Relaxed structures from a DFT study of the intrinsic stacking fault on (111) in a random fcc Au0.75Pt0.25 alloy

They can include metastable forms and reference structures, such as a clean host or a free molecule. Learned potentials proposed many of the starting structures, and made any amorphous part.

The alloy (54 Au and 18 Pt atoms), relaxed in r2SCAN:
72
Lattice="8.6436 -4.9904 0 0 9.9808 0 -1.4406 0.8317 14.1816" pbc="T T T"
Au 5.764 -3.265 1.143
Au -0.004 1.635 1.138
Pt 4.293 -0.873 1.215
Au 7.237 -0.827 1.184
Au 2.852 1.604 1.174
Au 5.737 1.617 1.164
Au 7.217 4.129 1.184
Au 1.477 4.167 1.223
Au 4.309 4.173 1.188
Au 0.062 6.636 1.169
Pt 2.933 6.699 1.178
Pt 1.449 9.105 1.184
Au 7.196 -2.483 3.547
Au 4.313 2.526 3.544
Au 7.229 2.454 3.547
Pt 2.879 5.039 3.536
Au 5.759 5.01 3.531
Au 1.463 7.45 3.528
Pt 4.301 7.463 3.511
Au 0.027 -0.014 3.551
Au 2.881 0.003 3.557
Au 5.74 -0.017 3.554
Au 1.425 2.516 3.57
Pt 0.009 4.966 3.574
Au 7.214 -4.153 5.909
Au 5.746 -1.666 5.903
Au 2.887 -1.609 5.893
Pt 1.446 0.849 5.924
Au 7.208 0.799 5.914
Pt 4.302 0.862 5.895
Pt -0.003 3.3 5.888
Au 2.867 3.33 5.89
Au 5.767 3.303 5.899
Au 1.422 5.809 5.885
Au 4.319 5.847 5.88
Au 0.028 8.326 5.933
Pt 1.427 -0.82 8.245
Au -0.017 1.652 8.245
Au 2.869 1.659 8.236
Au 1.42 4.19 8.237
Au 4.327 -0.821 8.258
Au 7.208 -0.846 8.263
Au 5.776 1.64 8.263
Au 7.208 4.138 8.267
Au 4.319 4.188 8.253
Pt 5.757 6.649 8.267
Pt 0.025 6.676 8.271
Au 2.878 6.698 8.25
Au 4.332 -2.468 10.625
Pt 7.179 -2.456 10.582
Au -0.008 0.014 10.622
Au 2.878 -0.004 10.598
Pt 5.796 -0.029 10.627
Au 1.397 2.512 10.608
Au 4.334 2.462 10.615
Au 7.218 2.47 10.628
Pt -0.027 4.993 10.56
Au 2.843 4.981 10.621
Au 5.756 5.026 10.597
Au 1.421 7.5 10.609
Pt 5.758 -1.689 12.927
Au -0.021 3.368 12.936
Au 7.243 -4.143 12.959
Au 4.313 0.736 12.983
Au 1.47 0.802 13.011
Au 7.184 0.828 12.961
Au 2.893 3.329 12.988
Au 5.791 3.338 12.971
Au 4.315 5.845 12.991
Au 1.398 5.871 12.978
Pt 0.039 8.338 13.026
Pt 2.853 8.296 12.99

The alloy (54 Au and 18 Pt atoms), relaxed in r2SCAN:
72
Lattice="8.6436 -4.9904 0 0 9.9808 0 0 -1.6635 14.1826" pbc="T T T"
Pt 2.945 -1.71 1.117
Pt 5.727 -1.72 1.071
Au 7.205 0.798 1.147
Au 1.461 5.843 1.145
Au 0.065 8.323 1.137
Au 7.161 -4.163 1.159
Au 8.607 -1.709 1.153
Au 1.47 0.822 1.174
Au 4.346 0.794 1.188
Au 2.859 3.317 1.172
Au 5.727 3.344 1.19
Pt 4.318 5.849 1.157
Au 8.596 -4.953 3.539
Au 4.33 -2.489 3.513
Au 7.178 -2.481 3.548
Au 5.784 -0.017 3.519
Au 7.187 2.506 3.521
Au 2.929 4.935 3.52
Au 0.075 4.96 3.537
Pt 5.722 4.963 3.53
Au 2.851 -0.022 3.555
Pt 1.472 2.456 3.57
Pt 4.318 2.468 3.564
Au 1.46 7.493 3.553
Au 7.193 -4.15 5.918
Pt 2.885 -1.651 5.938
Pt 5.745 -1.64 5.912
Pt 1.446 0.805 5.892
Au 4.31 0.811 5.892
Au 7.206 0.804 5.885
Au 0.017 3.297 5.919
Au 2.867 3.312 5.903
Au 5.762 3.347 5.901
Au 1.47 5.838 5.936
Au 4.328 5.887 5.891
Au 0.005 8.331 5.914
Au 4.309 -0.84 8.246
Au 2.865 1.693 8.245
Au 5.77 -3.314 8.274
Au 1.419 -0.835 8.251
Au 7.224 -0.849 8.264
Au 0.012 1.658 8.274
Au 5.764 1.689 8.252
Pt 1.475 4.188 8.28
Au 4.324 4.21 8.257
Pt 7.199 4.166 8.283
Au 0.002 6.638 8.266
Pt 2.869 6.664 8.255
Pt 8.613 -4.934 10.609
Au 4.315 -2.502 10.612
Pt 7.242 -2.514 10.632
Au 2.838 0.019 10.614
Au 5.776 -0.028 10.613
Pt 1.42 2.506 10.572
Au 4.292 2.48 10.613
Au 7.19 2.533 10.603
Au 0.015 4.975 10.631
Au 2.87 5.008 10.622
Au 5.776 5.021 10.646
Au 1.421 7.515 10.617
Pt 7.192 -4.15 12.946
Au 5.776 -1.717 12.95
Au 1.422 0.854 12.941
Au 2.889 -1.697 12.996
Au 4.334 0.8 12.99
Au 7.23 0.862 12.979
Au 0.012 3.34 12.956
Au 2.868 3.343 12.959
Au 5.729 3.342 12.988
Au 8.635 3.378 12.952
Pt 4.307 5.796 12.997
Pt 1.467 5.857 12.974

The alloy (54 Au and 18 Pt atoms), relaxed in r2SCAN:
72
Lattice="8.6436 -4.9904 0 0 9.9808 0 1.4406 0.8317 14.1794" pbc="T T T"
Pt 5.736 -1.742 1.105
Au 8.628 -1.658 1.133
Au 8.682 3.32 1.143
Au 7.212 5.837 1.131
Pt 2.921 8.263 1.102
Au 1.488 0.817 1.156
Au 4.333 0.772 1.154
Au 7.167 0.81 1.152
Au 2.885 3.343 1.171
Au 5.749 3.332 1.178
Au 1.44 5.823 1.156
Pt 4.334 5.826 1.161
Au 8.656 -3.327 3.512
Au 4.32 -0.858 3.49
Au 7.187 -0.885 3.499
Au 8.62 1.591 3.55
Pt 1.472 4.133 3.528
Pt 4.29 4.223 3.5
Au 7.185 4.182 3.515
Au 2.881 6.645 3.489
Pt 5.741 6.631 3.46
Au 1.463 9.12 3.499
Au 2.922 1.7 3.562
Au 5.751 1.666 3.559
Au 5.761 -1.621 5.882
Au 8.692 -1.624 5.907
Au 1.433 0.844 5.913
Pt 4.305 0.803 5.943
Pt 7.174 0.836 5.913
Pt 2.909 3.327 5.859
Au 5.712 3.3 5.883
Au 8.607 3.303 5.879
Au 1.476 5.812 5.921
Au 4.345 5.831 5.871
Au 7.21 5.882 5.899
Au 2.889 8.321 5.933
Au 5.745 1.649 8.249
Au 4.301 4.196 8.241
Au 7.196 4.184 8.248
Pt 8.642 -3.313 8.3
Pt 4.302 -0.827 8.271
Au 7.214 -0.826 8.27
Au 8.658 1.645 8.271
Au 2.855 1.662 8.253
Au 1.461 4.155 8.287
Pt 2.915 6.685 8.293
Au 5.764 6.705 8.276
Au 1.435 9.134 8.267
Au 2.858 0.024 10.618
Au 5.762 -0.012 10.613
Pt 8.687 -0.019 10.64
Au 4.277 2.512 10.607
Au 7.212 2.462 10.621
Pt 1.413 2.553 10.625
Pt 2.868 5.002 10.582
Au 5.733 4.974 10.619
Au 8.624 5.026 10.603
Au 1.455 7.47 10.63
Au 4.316 7.505 10.642
Au 7.219 -2.46 10.662
Au 1.433 0.874 12.948
Au 2.873 3.347 12.949
Pt 5.757 -1.692 13.031
Pt 8.641 -1.651 12.962
Au 4.328 0.788 12.977
Au 7.222 0.765 12.96
Au 5.77 3.291 12.988
Au 8.668 3.352 12.975
Au 1.458 5.843 12.953
Au 4.315 5.84 12.971
Au 7.175 5.836 12.995
Pt 2.904 8.342 12.993

The alloy (54 Au and 18 Pt atoms), relaxed in r2SCAN:
72
Lattice="8.6436 -4.9904 0 0 9.9808 0 -1.4406 0.8317 14.1807" pbc="T T T"
Au 7.212 -4.139 1.143
Pt 5.722 -1.731 1.129
Au -0.028 3.331 1.145
Au 0.044 8.318 1.141
Pt 2.923 8.264 1.114
Au 1.473 0.819 1.152
Au 4.324 0.78 1.166
Au 7.167 0.813 1.152
Au 2.88 3.34 1.177
Au 5.759 3.335 1.171
Au 1.441 5.819 1.152
Pt 4.33 5.83 1.173
Pt 5.738 6.626 3.445
Au 1.482 -0.851 3.49
Au 7.154 -0.858 3.494
Au 4.318 -0.848 3.504
Au -0.011 1.678 3.532
Au 2.874 1.704 3.543
Au 5.754 1.702 3.539
Pt 1.417 4.139 3.509
Pt 4.312 4.201 3.469
Au 7.21 4.172 3.521
Au 0.006 6.625 3.52
Au 2.886 6.621 3.496
Au 2.848 4.953 5.827
Au 5.744 5.028 5.84
Au 4.337 -2.47 5.878
Au 7.159 -2.491 5.879
Au 0.069 0.018 5.886
Pt 2.887 0.022 5.876
Pt 5.71 0.03 5.86
Pt 1.425 2.5 5.867
Au 4.312 2.501 5.886
Au 7.22 2.467 5.92
Au -0.035 4.967 5.875
Au 1.459 7.506 5.913
Au 4.32 -0.808 8.246
Au 2.821 1.656 8.23
Au 7.243 4.142 8.233
Au 1.43 4.179 8.234
Au 4.351 4.174 8.239
Pt 5.783 -3.324 8.3
Au 7.179 -0.811 8.272
Au 5.788 1.643 8.282
Au -0.038 1.671 8.263
Pt 0.066 6.666 8.298
Au 2.923 6.67 8.273
Pt 1.46 9.128 8.264
Pt 7.176 -2.436 10.632
Au -0.014 0.015 10.621
Au 2.888 -0.014 10.619
Au 1.397 2.509 10.625
Au 4.335 2.458 10.619
Au 7.229 2.48 10.635
Pt -0.015 4.99 10.589
Au 2.859 4.967 10.624
Au 5.755 5.019 10.601
Au 4.346 -2.463 10.668
Pt 5.802 -0.023 10.658
Au 1.445 7.493 10.652
Au 7.193 -4.116 12.948
Pt 5.753 -1.646 12.981
Au 1.447 0.786 12.984
Au 4.335 0.768 12.972
Au 7.219 0.852 12.958
Au -0.016 3.348 12.96
Au 2.89 3.289 12.993
Au 5.791 3.352 12.976
Au 1.439 5.835 12.979
Au 4.297 5.836 13.001
Pt 0.029 8.34 13.001
Pt 2.878 8.289 13.043

The alloy (54 Au and 18 Pt atoms), relaxed in r2SCAN:
72
Lattice="8.6436 -4.9904 0 0 9.9808 0 0 -1.6635 14.1819" pbc="T T T"
Au 7.218 -4.138 1.147
Pt 2.921 -1.72 1.131
Pt 5.732 -1.73 1.139
Au 0.048 8.313 1.145
Au 8.627 -1.656 1.154
Au 1.48 0.808 1.163
Au 4.326 0.777 1.157
Au 7.173 0.807 1.157
Au 2.89 3.34 1.191
Au 5.754 3.338 1.166
Au 1.445 5.814 1.16
Pt 4.345 5.827 1.186
Pt 5.74 -3.35 3.465
Au 8.64 -3.317 3.528
Au 1.474 -0.853 3.518
Au 7.163 -0.86 3.508
Au 4.323 -0.845 3.497
Au 2.879 1.699 3.546
Au 5.753 1.7 3.526
Pt 1.429 4.132 3.529
Pt 4.316 4.2 3.5
Au 7.212 4.172 3.502
Au 0.01 6.619 3.528
Au 2.889 6.612 3.494
Pt 5.741 0.024 5.846
Au 2.85 4.965 5.849
Au 5.753 5.015 5.838
Au 7.179 -2.505 5.875
Au 4.322 -2.445 5.852
Au 0.014 0.014 5.893
Pt 2.897 0.027 5.866
Au 8.638 -0.046 5.871
Pt 1.445 2.466 5.859
Au 4.31 2.501 5.88
Au 7.209 2.486 5.883
Au 1.46 7.506 5.897
Au 5.785 -1.68 8.249
Pt 2.884 -1.639 8.196
Au 1.449 0.837 8.229
Au 4.349 0.802 8.209
Au 7.226 0.841 8.22
Au 0.009 3.302 8.243
Au 5.736 3.381 8.242
Pt 1.439 5.885 8.217
Au 4.278 5.855 8.224
Pt 7.177 -4.159 8.269
Au 2.826 3.368 8.255
Au 0.001 8.37 8.282
Pt 8.582 -4.908 10.642
Au 4.314 -2.481 10.616
Pt 7.258 -2.525 10.614
Au 2.82 -0.022 10.593
Au 5.806 -0.035 10.627
Pt 1.451 2.465 10.628
Au 4.292 2.461 10.597
Au 7.165 2.518 10.614
Au 0.052 4.97 10.601
Au 1.418 7.487 10.59
Au 2.886 4.999 10.666
Au 5.766 5.057 10.668
Au 8.64 3.36 12.946
Pt 7.202 -4.141 12.998
Au 2.884 -1.718 12.983
Au 5.786 -1.731 12.972
Au 1.439 0.833 12.981
Au 4.329 0.792 12.982
Au 7.237 0.846 12.991
Au 0.018 3.344 12.951
Au 2.892 3.337 13
Au 5.741 3.35 12.999
Pt 1.469 5.839 13.01
Pt 4.321 5.801 13.066

The alloy (54 Au and 18 Pt atoms), relaxed in r2SCAN:
72
Lattice="8.6436 -4.9904 0 0 9.9808 0 1.4406 0.8317 14.1777" pbc="T T T"
Au 8.691 3.314 1.148
Pt 2.925 8.265 1.149
Pt 5.731 -1.718 1.16
Au 8.614 -1.655 1.161
Au 1.469 0.808 1.169
Au 4.312 0.789 1.17
Au 7.165 0.812 1.164
Au 2.888 3.344 1.195
Au 5.754 3.345 1.165
Au 1.449 5.812 1.17
Pt 4.351 5.844 1.192
Au 7.213 5.854 1.155
Au 8.641 -3.315 3.533
Au 7.166 -0.855 3.517
Au 4.324 -0.835 3.516
Au 8.657 1.626 3.534
Au 5.75 1.702 3.532
Pt 1.435 4.133 3.535
Pt 4.318 4.203 3.496
Au 7.214 4.17 3.502
Au 2.896 6.615 3.5
Pt 5.747 6.635 3.481
Au 1.477 9.124 3.524
Au 2.873 1.697 3.562
Au 2.859 4.967 5.849
Au 5.758 5.008 5.84
Au 7.184 -2.503 5.88
Pt 2.894 0.014 5.892
Pt 5.74 0.025 5.863
Au 8.642 -0.041 5.878
Pt 1.438 2.466 5.868
Au 4.31 2.5 5.883
Au 7.206 2.474 5.886
Au 8.662 4.99 5.883
Au 1.47 7.487 5.911
Au 4.328 7.534 5.858
Au 5.768 -1.651 8.239
Au 8.644 -1.674 8.236
Au 1.43 0.819 8.216
Au 4.31 0.819 8.217
Au 7.207 0.801 8.226
Au 2.854 3.368 8.224
Au 5.764 3.367 8.242
Pt 1.46 5.829 8.235
Pt 7.212 5.814 8.232
Au 4.322 5.865 8.211
Pt 2.879 8.325 8.211
Au 8.659 3.306 8.25
Pt 8.652 -3.275 10.572
Au 4.349 -0.875 10.626
Au 5.755 1.65 10.589
Au 8.605 1.622 10.581
Au 2.865 1.709 10.577
Pt 1.352 4.154 10.586
Au 4.269 4.189 10.61
Au 7.235 4.209 10.598
Au 2.829 6.668 10.571
Au 5.803 6.663 10.593
Au 1.485 9.174 10.607
Pt 7.212 -0.884 10.656
Pt 8.62 -1.638 12.945
Au 1.475 5.829 12.949
Pt 5.787 -1.66 13.047
Au 4.291 0.787 12.981
Au 7.198 0.783 12.982
Au 1.406 0.853 12.952
Au 5.756 3.309 12.97
Au 8.672 3.307 12.97
Au 2.851 3.351 12.977
Au 4.368 5.87 12.991
Au 7.211 5.854 12.984
Pt 2.926 8.321 13.005

The alloy (54 Au and 18 Pt atoms), relaxed in r2SCAN:
72
Lattice="8.6439 -4.9906 0 0 9.9811 0 -1.4407 0.8318 14.1816" pbc="T T T"
Au 7.21 -0.775 1.148
Au 1.5 -0.841 1.15
Au 4.374 -0.773 1.184
Au 0.017 1.626 1.176
Pt 2.909 1.662 1.19
Pt 5.746 1.679 1.231
Au 1.441 4.142 1.163
Pt 4.276 4.099 1.209
Au 7.146 4.12 1.192
Au 2.888 6.629 1.187
Au 5.749 6.625 1.174
Au 0.015 6.687 1.167
Au 7.185 -2.463 3.53
Pt 5.796 0.042 3.543
Au 1.455 2.487 3.529
Pt 7.212 2.481 3.55
Au 0.021 4.992 3.54
Pt 2.89 4.971 3.528
Au 5.726 4.979 3.547
Au -0.028 9.953 3.536
Au 4.303 -2.483 3.558
Au 2.911 -0.011 3.566
Au 4.348 2.469 3.556
Au 1.444 7.482 3.581
Au 5.735 -1.623 5.871
Au 1.448 0.791 5.893
Pt 4.319 0.794 5.909
Au 7.2 0.849 5.87
Au 0.012 3.305 5.923
Au 2.907 3.306 5.882
Au 5.777 3.314 5.918
Au 1.459 5.826 5.907
Au 4.296 5.828 5.895
Au 7.213 5.814 5.909
Pt -0.004 8.304 5.869
Pt 2.862 8.325 5.959
Pt 4.278 -0.843 8.212
Au 2.901 1.685 8.239
Pt 4.316 4.21 8.243
Au -0.01 6.635 8.241
Pt 2.898 6.676 8.247
Au 5.737 6.664 8.23
Au 1.432 9.124 8.246
Au 7.158 -0.841 8.251
Au 0.015 1.648 8.308
Au 5.733 1.665 8.271
Au 7.205 4.134 8.272
Au 1.465 4.17 8.273
Au 4.32 -2.471 10.58
Au 7.225 -2.533 10.633
Au 2.876 0.037 10.593
Au 5.743 0.033 10.612
Pt 1.425 2.483 10.618
Au 4.309 2.532 10.614
Pt 7.234 2.507 10.631
Au -0.02 4.977 10.618
Au 2.878 4.994 10.596
Au 5.784 4.973 10.598
Au 1.436 7.488 10.599
Pt 0.011 9.946 10.619
Au 1.416 0.843 12.948
Pt 7.224 0.875 12.938
Pt -0.025 8.289 12.923
Au 2.867 -1.599 12.986
Au 5.77 -1.607 12.976
Pt 4.345 0.862 12.988
Au 0.011 3.342 12.99
Au 2.888 3.313 13.016
Au 5.764 3.274 12.993
Au 1.456 5.849 12.992
Au 4.309 5.841 12.982
Au 7.183 5.777 12.98

The alloy (54 Au and 18 Pt atoms), relaxed in r2SCAN:
72
Lattice="8.6439 -4.9906 0 0 9.9811 0 0 -1.6635 14.1805" pbc="T T T"
Au 2.865 -1.664 1.137
Au 1.486 0.848 1.148
Pt 4.399 0.85 1.145
Pt 7.19 0.794 1.12
Au 8.623 3.321 1.139
Au 1.395 5.827 1.13
Au 7.203 -4.156 1.189
Au 5.738 -1.655 1.177
Au 8.626 -1.631 1.174
Au 2.945 3.306 1.18
Pt 5.77 3.269 1.152
Au 4.322 5.792 1.174
Au 8.643 -4.97 3.548
Au 2.925 0.009 3.503
Pt 4.334 2.446 3.495
Au 1.437 2.52 3.536
Au 7.187 2.459 3.498
Au 5.739 4.933 3.54
Pt 0.004 5.028 3.529
Au 1.442 7.484 3.537
Au 4.388 -2.54 3.586
Pt 7.229 -2.476 3.556
Au 5.812 -0.039 3.552
Au 2.864 4.997 3.583
Au 7.165 -4.132 5.882
Au 2.898 -1.697 5.893
Pt 5.764 -1.699 5.935
Au 8.636 -1.634 5.869
Au 1.45 0.816 5.923
Au 4.347 0.812 5.886
Au 7.222 0.826 5.927
Au 2.9 3.334 5.909
Au 5.737 3.321 5.887
Pt 1.445 5.813 5.896
Au 0.012 8.303 5.912
Pt 4.31 5.823 5.973
Pt 5.721 -3.339 8.228
Pt 5.754 1.715 8.243
Au 1.428 4.143 8.249
Au 7.174 4.163 8.23
Au 8.593 -3.334 8.251
Au 1.457 -0.843 8.311
Au 4.34 -0.805 8.25
Au 7.178 -0.824 8.282
Au 2.894 1.677 8.278
Pt 4.334 4.176 8.254
Au 0.009 6.637 8.289
Au 2.878 6.637 8.252
Au 4.322 -2.452 10.605
Au 7.175 -2.461 10.624
Au 0.014 -0.034 10.625
Pt 2.853 -0.005 10.628
Au 5.754 0.035 10.617
Au 1.398 2.497 10.628
Au 4.31 2.504 10.593
Au 7.223 2.48 10.601
Pt 0.027 5.011 10.649
Au 2.874 5.003 10.598
Au 5.76 5.005 10.583
Pt 1.459 7.464 10.64
Pt 1.428 5.809 12.915
Au 7.198 -4.129 12.967
Au 2.902 -1.663 12.957
Pt 5.772 -1.652 13.011
Pt 8.6 -1.61 12.954
Au 4.308 0.828 12.957
Au 7.204 0.811 12.98
Au 1.418 0.883 12.985
Au 5.775 3.316 12.986
Au 2.851 3.356 12.976
Au 4.323 5.833 12.967
Au 0.021 8.305 12.972

The alloy (54 Au and 18 Pt atoms), relaxed in r2SCAN:
72
Lattice="8.6439 -4.9906 0 0 9.9811 0 1.4407 0.8318 14.1747" pbc="T T T"
Pt 4.357 0.828 1.11
Pt 7.169 0.825 1.147
Pt 5.745 3.296 1.144
Au 7.216 5.809 1.143
Au 1.406 5.854 1.118
Au 2.87 8.331 1.121
Au 5.764 -1.633 1.18
Au 8.629 -1.619 1.154
Au 1.477 0.843 1.163
Au 2.927 3.324 1.167
Au 8.621 3.3 1.164
Au 4.348 5.8 1.19
Au 8.656 -3.303 3.518
Au 4.304 -0.848 3.528
Pt 7.184 -0.786 3.54
Pt 8.574 1.597 3.5
Au 2.919 1.657 3.502
Au 5.771 1.661 3.475
Au 1.456 4.164 3.507
Pt 4.36 4.175 3.514
Au 7.183 4.159 3.498
Au 2.847 6.634 3.516
Au 5.783 6.702 3.554
Au 1.408 9.085 3.55
Pt 5.801 -1.653 5.931
Au 8.621 -1.661 5.88
Au 1.474 0.803 5.904
Au 4.352 0.794 5.896
Pt 7.208 0.765 5.886
Au 2.898 3.337 5.88
Au 5.766 3.293 5.886
Au 8.622 3.288 5.906
Au 4.329 5.847 5.904
Au 7.192 5.801 5.921
Au 1.422 5.866 5.88
Pt 2.926 8.318 5.907
Pt 7.172 -0.844 8.241
Au 1.399 4.141 8.247
Au 8.622 -3.333 8.252
Au 4.338 -0.855 8.256
Au 2.902 1.649 8.297
Au 5.791 1.681 8.257
Au 8.615 1.663 8.283
Au 4.335 4.171 8.28
Pt 7.193 4.197 8.264
Au 2.87 6.641 8.271
Pt 5.773 6.676 8.259
Au 1.445 9.121 8.286
Au 7.203 -2.484 10.585
Pt 2.904 -0.023 10.63
Au 5.771 0.037 10.616
Au 8.625 0.031 10.629
Au 1.464 2.456 10.626
Pt 4.297 2.485 10.624
Au 7.199 2.523 10.633
Au 2.838 4.991 10.635
Au 5.75 4.997 10.597
Au 8.67 4.967 10.612
Au 4.32 7.501 10.61
Pt 1.469 7.504 10.662
Au 4.341 0.831 12.949
Pt 2.872 8.312 12.916
Au 5.776 -1.657 12.985
Au 8.646 -1.636 12.962
Au 1.472 0.81 12.976
Pt 7.228 0.841 13.021
Au 5.749 3.322 12.96
Au 8.646 3.309 13.002
Au 2.865 3.374 12.986
Au 7.206 5.812 12.977
Pt 1.401 5.882 12.972
Au 4.293 5.858 12.978

The alloy (54 Au and 18 Pt atoms), relaxed in r2SCAN:
72
Lattice="8.6439 -4.9906 0 0 9.9811 0 -1.4407 0.8318 14.1763" pbc="T T T"
Au 2.873 -1.657 1.133
Pt 4.356 0.819 1.117
Au -0.006 3.369 1.144
Au 7.209 5.808 1.147
Au 1.414 5.853 1.125
Au 5.772 -1.642 1.178
Au 1.472 0.835 1.165
Pt 7.176 0.833 1.168
Au 2.923 3.311 1.171
Pt 5.744 3.286 1.165
Au 4.338 5.788 1.195
Au -0.028 8.3 1.163
Au 5.736 -3.3 3.545
Au 4.324 -0.83 3.508
Pt 7.217 -0.78 3.495
Au 5.774 1.644 3.483
Au -0.023 1.701 3.503
Au 2.895 1.651 3.503
Pt 4.329 4.144 3.507
Au 1.457 4.172 3.507
Au 7.161 4.154 3.501
Pt -0.005 6.639 3.482
Au 2.869 6.644 3.529
Au 1.399 9.121 3.538
Au -0.022 4.997 5.843
Au 7.164 -2.459 5.858
Pt 4.248 -2.433 5.911
Au 2.887 -0.007 5.89
Pt 5.724 -0.032 5.86
Au 1.431 2.483 5.885
Au 4.35 2.504 5.869
Au 7.233 2.46 5.856
Au 2.914 5.004 5.9
Au 5.744 4.996 5.883
Pt 1.442 7.439 5.857
Au -0.014 9.961 5.896
Pt 4.351 -0.843 8.247
Au 7.18 -0.832 8.237
Au 5.717 6.644 8.218
Pt 2.902 6.681 8.219
Au 1.482 -0.852 8.25
Au 0.009 1.629 8.29
Au 2.909 1.681 8.271
Au 5.776 1.659 8.259
Au 7.197 4.133 8.305
Au 1.444 4.153 8.273
Pt 4.303 4.18 8.271
Au 0.041 6.656 8.256
Au 7.224 -2.536 10.61
Au 2.9 0.031 10.626
Au 5.755 0.036 10.642
Pt 1.417 2.478 10.639
Au 4.332 2.516 10.635
Au -0.039 4.99 10.638
Au 2.864 4.988 10.6
Au 5.783 4.971 10.623
Au 1.448 7.497 10.614
Au 4.321 7.485 10.589
Pt 0.033 9.955 10.647
Pt 7.245 2.515 10.672
Pt -0.006 8.311 12.931
Au 2.898 -1.664 12.994
Au 5.769 -1.642 12.959
Au 1.464 0.824 12.96
Pt 4.355 0.836 13.031
Pt 7.168 0.892 12.984
Au 2.875 3.313 12.969
Au 5.767 3.305 13.009
Au -0.012 3.364 12.982
Au 1.412 5.85 12.982
Au 4.322 5.803 12.99
Au 7.232 5.802 12.973

The alloy (54 Au and 18 Pt atoms), relaxed in r2SCAN:
72
Lattice="8.6439 -4.9906 0 0 9.9811 0 0 -1.6635 14.1757" pbc="T T T"
Au 7.211 -4.174 1.148
Au 2.883 -1.657 1.137
Pt 4.36 0.815 1.131
Au 0 3.367 1.149
Au 1.424 5.857 1.142
Au 5.775 -1.647 1.193
Au 1.475 0.839 1.162
Pt 7.185 0.83 1.178
Au 2.927 3.311 1.171
Pt 5.746 3.276 1.176
Au 8.615 3.306 1.164
Au 4.341 5.787 1.203
Au 5.752 -3.311 3.548
Au 8.631 -3.29 3.509
Au 1.402 -0.854 3.518
Au 4.331 -0.842 3.527
Pt 7.235 -0.788 3.503
Au 2.903 1.647 3.507
Au 5.785 1.63 3.491
Pt 4.338 4.132 3.512
Au 7.167 4.146 3.504
Au 1.469 4.167 3.511
Pt -0.001 6.641 3.502
Au 2.876 6.651 3.54
Au 0.001 5.008 5.84
Pt 1.442 7.471 5.836
Pt 4.293 -2.486 5.917
Au 7.189 -2.452 5.855
Au 0.002 0 5.874
Au 2.883 -0.047 5.879
Pt 5.752 -0.046 5.851
Au 1.457 2.489 5.896
Au 4.359 2.459 5.856
Au 7.217 2.467 5.869
Au 2.904 5.007 5.875
Au 5.748 4.995 5.867
Au 7.193 -4.137 8.24
Pt 5.708 -1.691 8.157
Au 4.33 0.815 8.232
Au 7.15 0.792 8.239
Au 8.639 3.318 8.22
Au 2.94 3.38 8.241
Pt 5.774 3.361 8.213
Au 1.41 5.838 8.242
Pt 4.36 5.842 8.215
Au 2.85 -1.698 8.264
Au 8.618 -1.631 8.269
Au 1.468 0.873 8.275
Au 4.349 -2.478 10.6
Au 7.196 -2.439 10.637
Au 0.01 -0.03 10.608
Pt 2.84 -0.021 10.627
Au 5.752 -0.041 10.622
Au 4.297 2.449 10.605
Au 1.408 2.528 10.647
Au 7.202 2.465 10.591
Au 5.742 4.942 10.581
Au 2.879 5.057 10.599
Pt 0.041 5.033 10.673
Pt 1.444 7.487 10.653
Pt 1.426 5.822 12.945
Au 7.207 -4.132 12.955
Au 2.91 -1.674 12.962
Pt 8.609 -1.594 13.007
Au 4.316 0.81 12.976
Au 7.195 0.811 13.005
Au 1.428 0.876 12.984
Au 5.76 3.301 12.998
Au 2.852 3.369 12.987
Au 4.341 5.824 12.989
Au 0.021 8.302 12.98
Pt 5.796 -1.667 13.052

The alloy (54 Au and 18 Pt atoms), relaxed in r2SCAN:
72
Lattice="8.6439 -4.9906 0 0 9.9811 0 1.4407 0.8318 14.1742" pbc="T T T"
Au 7.206 5.798 1.147
Au 1.414 5.851 1.149
Au 5.771 -1.641 1.185
Au 8.645 -1.629 1.162
Au 1.471 0.834 1.163
Pt 4.37 0.811 1.151
Pt 7.178 0.831 1.196
Au 2.917 3.309 1.173
Pt 5.747 3.277 1.196
Au 8.61 3.308 1.167
Au 4.33 5.786 1.199
Au 2.883 8.322 1.156
Au 8.63 -3.297 3.516
Au 4.339 -0.845 3.541
Pt 7.232 -0.791 3.51
Au 2.904 1.645 3.506
Au 5.788 1.631 3.512
Pt 8.641 1.648 3.508
Pt 4.335 4.137 3.516
Au 7.17 4.149 3.514
Au 1.468 4.163 3.518
Au 5.749 6.669 3.542
Au 1.403 9.124 3.524
Au 2.875 6.647 3.551
Au 7.179 -2.452 5.849
Au 8.641 0.016 5.838
Pt 1.435 7.468 5.841
Au 2.888 -0.04 5.878
Pt 5.755 -0.039 5.876
Au 1.461 2.479 5.9
Au 4.358 2.47 5.858
Au 7.222 2.48 5.881
Au 2.904 4.995 5.886
Au 5.745 4.999 5.87
Au 8.655 4.985 5.889
Pt 4.295 7.493 5.923
Pt 5.717 -1.674 8.173
Au 8.607 -1.67 8.23
Au 4.349 0.85 8.223
Au 7.176 0.833 8.231
Pt 5.77 3.378 8.206
Au 1.433 5.806 8.217
Pt 4.343 5.848 8.216
Au 7.184 5.834 8.211
Au 2.87 8.282 8.22
Au 1.46 0.821 8.283
Au 2.917 3.343 8.251
Au 8.651 3.3 8.25
Au 8.679 -3.346 10.623
Au 4.271 -0.82 10.578
Au 7.157 -0.801 10.585
Pt 8.642 1.637 10.639
Pt 2.887 1.662 10.595
Au 5.781 1.706 10.599
Au 7.254 4.149 10.582
Au 1.43 4.165 10.61
Au 4.36 4.178 10.567
Au 2.837 6.643 10.607
Au 5.761 6.692 10.554
Pt 1.45 9.116 10.609
Au 1.497 0.81 12.948
Au 5.756 -1.655 12.979
Au 8.624 -1.649 12.976
Au 4.376 0.85 12.965
Pt 7.251 0.856 13.007
Au 5.768 3.329 13.003
Au 8.651 3.319 12.988
Au 2.857 3.361 12.953
Au 7.173 5.799 12.991
Pt 1.368 5.878 13.01
Au 4.253 5.857 12.968
Pt 2.869 8.326 12.959
